Relaxed structures from a DFT study of the reaction H(g) + H* → H2(g) (abstraction by a radical) at a surface Si atom at a step's edge on H-covered 4H-SiC(000-1) with bilayer steps

They can include metastable forms and reference structures, such as a clean host or a free molecule. Learned potentials proposed many of the starting structures, and made any amorphous part.

A slab (C80H72Si80), relaxed in r2SCAN+rVV10 with the first 96 atoms held:
232
Lattice="12.2996 0 0 0 21.3035 0 0 0 20" pbc="T T F"
H 0 0 6
H 3.075 0 6
H 6.15 0 6
H 9.225 0 6
H 1.537 2.663 6
H 4.612 2.663 6
H 7.687 2.663 6
H 10.762 2.663 6
H 0 5.326 6
H 3.075 5.326 6
H 6.15 5.326 6
H 9.225 5.326 6
H 1.537 7.989 6
H 4.612 7.989 6
H 7.687 7.989 6
H 10.762 7.989 6
H 0 10.652 6
H 3.075 10.652 6
H 6.15 10.652 6
H 9.225 10.652 6
H 1.537 13.315 6
H 4.612 13.315 6
H 7.687 13.315 6
H 10.762 13.315 6
H 0 15.978 6
H 3.075 15.978 6
H 6.15 15.978 6
H 9.225 15.978 6
H 1.537 18.641 6
H 4.612 18.641 6
H 7.687 18.641 6
H 10.762 18.641 6
Si 0 0 7.49
Si 3.075 0 7.49
Si 6.15 0 7.49
Si 9.225 0 7.49
Si 1.537 2.663 7.49
Si 4.612 2.663 7.49
Si 7.687 2.663 7.49
Si 10.762 2.663 7.49
Si 0 5.326 7.49
Si 3.075 5.326 7.49
Si 6.15 5.326 7.49
Si 9.225 5.326 7.49
Si 1.537 7.989 7.49
Si 4.612 7.989 7.49
Si 7.687 7.989 7.49
Si 10.762 7.989 7.49
Si 0 10.652 7.49
Si 3.075 10.652 7.49
Si 6.15 10.652 7.49
Si 9.225 10.652 7.49
Si 1.537 13.315 7.49
Si 4.612 13.315 7.49
Si 7.687 13.315 7.49
Si 10.762 13.315 7.49
Si 0 15.978 7.49
Si 3.075 15.978 7.49
Si 6.15 15.978 7.49
Si 9.225 15.978 7.49
Si 1.537 18.641 7.49
Si 4.612 18.641 7.49
Si 7.687 18.641 7.49
Si 10.762 18.641 7.49
C 0 1.775 8.117
C 3.075 1.775 8.117
C 6.15 1.775 8.117
C 9.225 1.775 8.117
C 1.537 4.438 8.117
C 4.612 4.438 8.117
C 7.687 4.438 8.117
C 10.762 4.438 8.117
C 0 7.101 8.117
C 3.075 7.101 8.117
C 6.15 7.101 8.117
C 9.225 7.101 8.117
C 1.537 9.764 8.117
C 4.612 9.764 8.117
C 7.687 9.764 8.117
C 10.762 9.764 8.117
C 0 12.427 8.117
C 3.075 12.427 8.117
C 6.15 12.427 8.117
C 9.225 12.427 8.117
C 1.537 15.09 8.117
C 4.612 15.09 8.117
C 7.687 15.09 8.117
C 10.762 15.09 8.117
C 0 17.753 8.117
C 3.075 17.753 8.117
C 6.15 17.753 8.117
C 9.225 17.753 8.117
C 1.537 20.416 8.117
C 4.612 20.416 8.117
C 7.687 20.416 8.117
C 10.762 20.416 8.117
Si 0 1.779 10.002
Si 3.075 1.779 10.002
Si 6.15 1.779 10.002
Si 9.225 1.779 10.002
Si 1.537 4.441 9.998
Si 4.612 4.441 9.998
Si 7.687 4.441 9.998
Si 10.762 4.441 9.998
Si 0 7.103 10
Si 3.075 7.103 10
Si 6.15 7.103 10
Si 9.225 7.103 10
Si 1.537 9.76 10
Si 4.612 9.76 10
Si 7.687 9.76 10
Si 10.762 9.76 10
Si 0 12.422 9.999
Si 3.075 12.422 9.999
Si 6.15 12.422 9.999
Si 9.225 12.422 9.999
Si 1.537 15.089 10.008
Si 4.612 15.088 10.008
Si 7.687 15.088 10.008
Si 10.762 15.088 10.008
Si 0 17.746 10.014
Si 3.075 17.746 10.014
Si 6.15 17.746 10.014
Si 9.225 17.746 10.014
Si 1.538 20.422 9.986
Si 4.613 20.422 9.986
Si 7.687 20.422 9.986
Si 10.762 20.422 9.986
C 1.538 0.889 10.591
C 4.612 0.889 10.591
C 7.687 0.889 10.591
C 10.762 0.889 10.591
C 0 3.555 10.591
C 3.075 3.555 10.591
C 6.15 3.555 10.591
C 9.225 3.555 10.591
C 1.537 6.216 10.583
C 4.612 6.216 10.583
C 7.687 6.216 10.583
C 10.762 6.216 10.583
C 0 8.874 10.632
C 3.075 8.874 10.632
C 6.15 8.874 10.632
C 9.224 8.874 10.632
C 1.538 11.533 10.63
C 4.612 11.533 10.63
C 7.687 11.533 10.63
C 10.762 11.532 10.63
C 0 14.194 10.628
C 3.075 14.194 10.629
C 6.15 14.194 10.629
C 9.225 14.194 10.629
C 0 19.537 10.567
C 3.075 19.537 10.567
C 6.15 19.537 10.568
C 9.225 19.537 10.567
C 1.537 16.866 10.664
C 4.613 16.866 10.664
C 7.687 16.866 10.664
C 10.762 16.866 10.664
H 1.538 0.883 11.692
H 4.612 0.883 11.692
H 7.687 0.883 11.692
H 10.762 0.883 11.692
H 0 3.558 11.692
H 3.075 3.558 11.693
H 6.15 3.559 11.692
H 9.225 3.558 11.692
H 1.537 6.2 11.682
H 4.613 6.2 11.682
H 7.687 6.2 11.682
H 10.762 6.2 11.682
H 0 19.584 11.661
H 3.075 19.584 11.661
H 6.15 19.584 11.661
H 9.225 19.584 11.661
Si 0 8.868 12.513
Si 3.075 8.868 12.513
Si 6.15 8.868 12.513
Si 9.224 8.868 12.513
Si 1.537 11.516 12.52
Si 4.612 11.516 12.521
Si 7.687 11.516 12.52
Si 10.762 11.516 12.52
Si 0 14.173 12.516
Si 3.075 14.173 12.517
Si 6.15 14.173 12.517
Si 9.225 14.173 12.517
Si 1.537 16.842 12.564
Si 4.612 16.842 12.565
Si 7.687 16.842 12.565
Si 10.762 16.842 12.564
H 0 7.466 13.038
H 3.075 7.466 13.038
H 6.15 7.466 13.038
H 9.224 7.466 13.039
C 1.537 9.735 13.121
C 4.612 9.736 13.121
C 7.687 9.736 13.121
C 10.762 9.735 13.121
C 0 12.397 13.116
C 3.075 12.397 13.117
C 6.15 12.397 13.117
C 9.225 12.397 13.117
C 1.537 15.049 13.115
C 4.612 15.049 13.115
C 7.687 15.049 13.116
C 10.762 15.049 13.115
C 0 17.6 13.313
C 3.075 17.6 13.313
C 6.15 17.6 13.313
C 9.225 17.6 13.313
H 0 18.69 13.3
H 3.075 18.69 13.298
H 6.149 18.691 13.298
H 9.225 18.691 13.299
H 1.538 9.738 14.221
H 4.612 9.738 14.221
H 7.687 9.738 14.22
H 10.762 9.738 14.22
H 0 12.405 14.217
H 3.075 12.405 14.218
H 6.15 12.405 14.218
H 9.225 12.405 14.218
H 1.537 15.038 14.216
H 4.612 15.038 14.216
H 7.688 15.038 14.216
H 10.762 15.037 14.216
H 0 17.3 14.37
H 3.074 17.301 14.37
H 6.149 17.302 14.37
H 9.225 17.301 14.37

A slab (C80H71Si80, net moment 1 μB), relaxed in r2SCAN+rVV10 with the first 96 atoms held:
231
Lattice="12.2996 0 0 0 21.3035 0 0 0 20" pbc="T T F"
H 0 0 6
H 3.075 0 6
H 6.15 0 6
H 9.225 0 6
H 1.537 2.663 6
H 4.612 2.663 6
H 7.687 2.663 6
H 10.762 2.663 6
H 0 5.326 6
H 3.075 5.326 6
H 6.15 5.326 6
H 9.225 5.326 6
H 1.537 7.989 6
H 4.612 7.989 6
H 7.687 7.989 6
H 10.762 7.989 6
H 0 10.652 6
H 3.075 10.652 6
H 6.15 10.652 6
H 9.225 10.652 6
H 1.537 13.315 6
H 4.612 13.315 6
H 7.687 13.315 6
H 10.762 13.315 6
H 0 15.978 6
H 3.075 15.978 6
H 6.15 15.978 6
H 9.225 15.978 6
H 1.537 18.641 6
H 4.612 18.641 6
H 7.687 18.641 6
H 10.762 18.641 6
Si 0 0 7.49
Si 3.075 0 7.49
Si 6.15 0 7.49
Si 9.225 0 7.49
Si 1.537 2.663 7.49
Si 4.612 2.663 7.49
Si 7.687 2.663 7.49
Si 10.762 2.663 7.49
Si 0 5.326 7.49
Si 3.075 5.326 7.49
Si 6.15 5.326 7.49
Si 9.225 5.326 7.49
Si 1.537 7.989 7.49
Si 4.612 7.989 7.49
Si 7.687 7.989 7.49
Si 10.762 7.989 7.49
Si 0 10.652 7.49
Si 3.075 10.652 7.49
Si 6.15 10.652 7.49
Si 9.225 10.652 7.49
Si 1.537 13.315 7.49
Si 4.612 13.315 7.49
Si 7.687 13.315 7.49
Si 10.762 13.315 7.49
Si 0 15.978 7.49
Si 3.075 15.978 7.49
Si 6.15 15.978 7.49
Si 9.225 15.978 7.49
Si 1.537 18.641 7.49
Si 4.612 18.641 7.49
Si 7.687 18.641 7.49
Si 10.762 18.641 7.49
C 0 1.775 8.117
C 3.075 1.775 8.117
C 6.15 1.775 8.117
C 9.225 1.775 8.117
C 1.537 4.438 8.117
C 4.612 4.438 8.117
C 7.687 4.438 8.117
C 10.762 4.438 8.117
C 0 7.101 8.117
C 3.075 7.101 8.117
C 6.15 7.101 8.117
C 9.225 7.101 8.117
C 1.537 9.764 8.117
C 4.612 9.764 8.117
C 7.687 9.764 8.117
C 10.762 9.764 8.117
C 0 12.427 8.117
C 3.075 12.427 8.117
C 6.15 12.427 8.117
C 9.225 12.427 8.117
C 1.537 15.09 8.117
C 4.612 15.09 8.117
C 7.687 15.09 8.117
C 10.762 15.09 8.117
C 0 17.753 8.117
C 3.075 17.753 8.117
C 6.15 17.753 8.117
C 9.225 17.753 8.117
C 1.537 20.416 8.117
C 4.612 20.416 8.117
C 7.687 20.416 8.117
C 10.762 20.416 8.117
Si 0 1.779 10.002
Si 3.075 1.779 10.002
Si 6.15 1.779 10.002
Si 9.225 1.779 10.002
Si 1.538 4.442 9.998
Si 4.613 4.442 10
Si 7.687 4.442 9.999
Si 10.762 4.442 9.998
Si 0 7.103 9.999
Si 3.076 7.103 10
Si 6.15 7.105 10
Si 9.224 7.104 10
Si 1.537 9.76 10
Si 4.61 9.762 9.998
Si 7.69 9.762 9.998
Si 10.762 9.76 9.999
Si 0 12.421 9.999
Si 3.075 12.422 9.999
Si 6.15 12.42 9.999
Si 9.225 12.422 9.999
Si 1.537 15.088 10.008
Si 4.612 15.088 10.008
Si 7.687 15.088 10.008
Si 10.762 15.088 10.008
Si 0 17.746 10.014
Si 3.075 17.746 10.014
Si 6.15 17.746 10.014
Si 9.225 17.746 10.014
Si 1.538 20.422 9.986
Si 4.612 20.422 9.986
Si 7.687 20.422 9.986
Si 10.762 20.422 9.986
C 1.537 0.889 10.59
C 4.612 0.889 10.59
C 7.687 0.888 10.59
C 10.762 0.889 10.59
C 0 3.555 10.591
C 3.075 3.555 10.591
C 6.15 3.554 10.591
C 9.224 3.555 10.591
C 1.537 6.216 10.582
C 4.614 6.217 10.583
C 7.686 6.218 10.584
C 10.762 6.216 10.582
C 0 8.874 10.631
C 3.075 8.874 10.632
C 6.149 8.881 10.622
C 9.224 8.874 10.633
C 1.538 11.532 10.63
C 4.612 11.532 10.632
C 7.688 11.533 10.631
C 10.762 11.532 10.63
C 0 14.194 10.628
C 3.075 14.194 10.628
C 6.15 14.193 10.629
C 9.225 14.194 10.628
C 0 19.537 10.567
C 3.075 19.536 10.567
C 6.15 19.536 10.567
C 9.225 19.536 10.567
C 1.537 16.866 10.664
C 4.612 16.865 10.664
C 7.687 16.865 10.664
C 10.762 16.866 10.664
H 1.537 0.883 11.692
H 4.612 0.883 11.692
H 7.687 0.883 11.692
H 10.762 0.883 11.692
H 0 3.559 11.692
H 3.075 3.559 11.693
H 6.15 3.559 11.693
H 9.224 3.559 11.692
H 1.538 6.201 11.681
H 4.622 6.209 11.684
H 7.679 6.212 11.685
H 10.762 6.201 11.682
H 0 19.584 11.661
H 3.075 19.584 11.661
H 6.15 19.583 11.661
H 9.225 19.584 11.661
Si 0 8.868 12.512
Si 3.071 8.863 12.513
Si 6.149 8.868 12.501
Si 9.229 8.863 12.513
Si 1.537 11.515 12.52
Si 4.613 11.513 12.52
Si 7.687 11.513 12.52
Si 10.762 11.515 12.52
Si 0 14.172 12.516
Si 3.075 14.172 12.517
Si 6.15 14.17 12.517
Si 9.225 14.172 12.517
Si 1.537 16.842 12.564
Si 4.613 16.84 12.564
Si 7.687 16.841 12.564
Si 10.762 16.842 12.564
H 0 7.465 13.036
H 3.063 7.461 13.035
H 9.237 7.461 13.036
C 1.537 9.735 13.121
C 4.607 9.728 13.126
C 7.692 9.728 13.125
C 10.763 9.735 13.12
C 0 12.397 13.116
C 3.075 12.396 13.118
C 6.15 12.393 13.118
C 9.225 12.396 13.118
C 1.537 15.049 13.114
C 4.613 15.047 13.115
C 7.687 15.047 13.115
C 10.762 15.048 13.115
C 0 17.599 13.313
C 3.075 17.599 13.313
C 6.15 17.599 13.313
C 9.224 17.599 13.313
H 0 18.69 13.301
H 3.076 18.689 13.299
H 6.15 18.689 13.299
H 9.224 18.689 13.3
H 1.537 9.737 14.22
H 4.611 9.73 14.224
H 7.689 9.732 14.224
H 10.763 9.737 14.22
H 0 12.404 14.216
H 3.075 12.404 14.218
H 6.15 12.403 14.219
H 9.225 12.404 14.218
H 1.537 15.037 14.215
H 4.613 15.036 14.216
H 7.687 15.036 14.216
H 10.762 15.037 14.216
H 0 17.299 14.37
H 3.075 17.299 14.37
H 6.15 17.3 14.37
H 9.224 17.299 14.37
